Relaxed point defects in Cu2GeS3 (Cmc21)

Each is one defect in a periodic cell, named by the atoms that it adds and removes. Nearby atoms may have rearranged, and its site needn't be the most stable one. Unless it was free, the lattice is the bulk crystal's, which may come from another functional.

Ge in place of one Cu atom (Cu15Ge9S24, charge +1), loosely relaxed in r2SCAN:
48
Lattice="-7.4559 0 6.1289 -7.4559 0 -6.1289 -5.5919 -9.6235 0" pbc="T T T"
S -14.876 -8.521 -3.868
S -11.161 -8.532 -3.853
S -9.289 -5.273 -3.856
S -11.164 -2.132 -3.822
S -7.439 -2.126 -3.843
S -13 -5.207 -3.657
Cu -7.419 -4.248 -3.065
Cu -9.308 -1.07 -3.087
Cu -5.582 -1.086 -3.089
Ge -13.026 -7.337 -2.987
Ge -9.286 -7.312 -3.047
Cu -11.089 -4.207 -2.966
S -13.02 -7.455 -0.763
S -16.744 -7.416 -0.811
S -9.27 -7.419 -0.813
S -7.578 -4.132 -0.807
S -12.991 -1.112 -0.773
S -1.952 -1.095 -0.754
S -9.352 -1.02 -0.798
S -5.589 -1.023 -0.806
S -14.956 -4.295 -0.742
S -11.206 -4.335 -0.727
S -3.832 -4.325 -0.74
Cu -11.11 -8.486 -0.068
Cu -18.452 -8.579 0.027
Cu -14.894 -8.492 -0.047
Cu -7.439 -8.481 -0.017
Cu -16.835 -5.323 0.013
Cu -9.31 -5.337 0.047
Ge -5.841 -5.628 0.051
Cu -13.085 -5.349 0.058
Ge -14.917 -2.252 0.058
Ge -11.171 -2.301 0.077
Ge -3.776 -2.26 0.085
Ge -7.476 -2.114 0.079
S -14.949 -8.59 2.22
S -11.106 -8.578 2.196
S -13.036 -5.365 2.334
S -9.298 -5.267 2.301
S -11.185 -2.177 2.309
S -7.456 -2.082 2.31
Ge -13.023 -7.472 2.989
Ge -9.306 -7.318 3.085
Cu -11.208 -4.287 3.118
Cu -7.484 -4.185 3.126
Cu -9.365 -1.099 3.098
Cu -5.572 -1.092 3.074
S -12.946 -8.127 5.08

Ge in place of one Cu atom (Cu15Ge9S24, charge +2, atomic moments summing to 0.8 μB), loosely relaxed in r2SCAN:
48
Lattice="-7.4559 0 6.1289 -7.4559 0 -6.1289 -5.5919 -9.6235 0" pbc="T T T"
S -14.901 -8.562 -3.865
S -11.183 -8.56 -3.856
S -9.296 -5.301 -3.842
S -11.178 -2.133 -3.826
S -7.448 -2.147 -3.842
S -12.989 -5.256 -3.648
Cu -7.424 -4.275 -3.075
Cu -9.314 -1.105 -3.071
Cu -5.59 -1.11 -3.086
Ge -13.046 -7.409 -2.988
Ge -9.317 -7.338 -3.024
Cu -11.102 -4.214 -2.982
S -5.561 -7.674 -0.895
S -16.775 -7.457 -0.797
S -13.052 -7.47 -0.764
S -9.316 -7.457 -0.793
S -14.934 -4.317 -0.764
S -3.693 -4.28 -0.792
S -7.565 -4.223 -0.824
S -13.05 -1.08 -0.781
S -1.888 -1.077 -0.785
S -9.339 -1.038 -0.791
S -5.59 -1.04 -0.809
S -11.198 -4.32 -0.743
Cu -18.572 -8.552 0.002
Cu -14.918 -8.503 -0.018
Cu -11.165 -8.503 -0.034
Cu -7.459 -8.53 -0.025
Cu -16.768 -5.369 0.036
Cu -13.063 -5.359 0.032
Cu -9.328 -5.364 0.037
Ge -5.652 -5.401 0.052
Ge -14.907 -2.283 0.062
Ge -11.189 -2.278 0.067
Ge -7.471 -2.162 0.067
Ge -3.739 -2.2 0.079
S -11.158 -8.579 2.243
S -14.936 -8.583 2.256
S -13.018 -5.321 2.299
S -9.276 -5.304 2.289
S -11.178 -2.165 2.297
S -7.451 -2.133 2.293
Ge -13.042 -7.402 2.989
Ge -9.313 -7.343 3.102
Cu -11.164 -4.294 3.07
Cu -7.462 -4.229 3.112
Cu -9.337 -1.11 3.062
Cu -5.597 -1.106 3.074

One Cu vacancy (Cu31Ge16S48, charge -1), relaxed in r2SCAN:
95
Lattice="5.5919 -9.6235 -6.1289 5.5919 9.6235 -6.1289 3.728 0 12.2578" pbc="T T T"
S 9.324 1.078 -9.986
Cu 9.329 -1.1 -9.194
S 7.46 -4.305 -6.895
S 9.3 -1.063 -6.909
S 7.369 2.12 -6.916
Cu 9.267 1.157 -6.16
Cu 5.597 -5.363 -6.102
Ge 7.408 -2.26 -6.094
Ge 11.163 -2.264 -6.084
Cu 7.465 4.222 -6.095
Ge 5.588 7.343 -6.081
S 3.741 -2.161 -3.86
S 7.442 -2.151 -3.863
S 11.178 -2.14 -3.855
S 5.598 1.111 -3.865
S 9.302 1.091 -3.869
S 5.597 7.467 -3.853
S 5.588 -5.325 -3.836
S 9.32 -5.318 -3.824
S 3.722 4.295 -3.829
S 7.453 4.295 -3.831
Cu 5.586 -1.057 -3.097
Cu 9.302 -1.087 -3.091
Cu 13.057 -1.106 -3.075
Ge 5.584 -7.363 -3.019
Cu 3.717 -4.28 -3.037
Cu 7.449 -4.268 -3.037
Ge 3.776 2.256 -3.001
Ge 7.411 2.255 -3.004
Ge 11.168 2.261 -3.021
Cu 5.584 5.344 -3.035
Cu 9.313 5.349 -3.034
S 5.585 -7.485 -0.791
S 3.722 -4.314 -0.77
S 7.457 -4.312 -0.771
S 11.193 -4.312 -0.765
S 1.867 -1.086 -0.789
S 5.592 -1.08 -0.798
S 9.308 -1.079 -0.8
S 13.04 -1.085 -0.791
S 3.729 2.146 -0.772
S 7.462 2.149 -0.774
S 11.183 2.142 -0.792
S 5.591 5.319 -0.767
S 9.324 5.318 -0.769
S 7.455 8.536 -0.789
Cu 7.455 -8.532 -0.015
Cu 5.594 -5.37 0.029
Cu 9.328 -5.371 0.031
Ge 3.733 -2.278 0.048
Ge 7.449 -2.274 0.047
Cu 1.867 1.088 -0.008
Cu 5.601 1.092 -0.004
Cu 9.329 1.094 0.008
Cu 13.054 1.091 -0.015
Cu 3.73 4.26 0.04
Cu 7.462 4.263 0.035
Cu 11.189 4.251 0.035
Ge 11.172 -2.274 0.05
S 7.462 -8.548 2.272
S 5.592 -5.321 2.295
S 9.322 -5.32 2.296
S 3.742 -2.154 2.277
S 7.471 -2.148 2.276
S 11.185 -2.144 2.278
S 1.874 1.073 2.28
S 5.599 1.075 2.279
S 9.322 1.097 2.288
S 7.455 4.303 2.298
S 11.175 4.295 2.293
S 9.334 7.474 2.278
Ge 9.334 -7.362 3.106
Cu 7.457 -4.264 3.099
Cu 11.185 -4.265 3.099
Cu 1.874 -1.11 3.057
Cu 5.607 -1.103 3.067
Cu 9.328 -1.09 3.091
Ge 3.74 2.263 3.117
Cu 5.595 5.366 3.099
Cu 9.317 5.357 3.103
Ge 7.445 2.281 3.168
Ge 11.186 2.276 3.167
S 9.323 -7.479 5.335
S 3.732 2.138 5.344
S 7.522 2.126 5.342
S 7.452 -4.307 5.361
S 5.605 -1.067 5.352
S 9.315 -1.061 5.365
S 9.323 5.308 5.367
Cu 5.641 1.143 6.115
Ge 3.744 -2.269 6.179
Ge 7.495 -2.263 6.166
Cu 7.46 4.228 6.164
S 5.622 1.083 8.402
Cu 5.615 -1.099 9.184
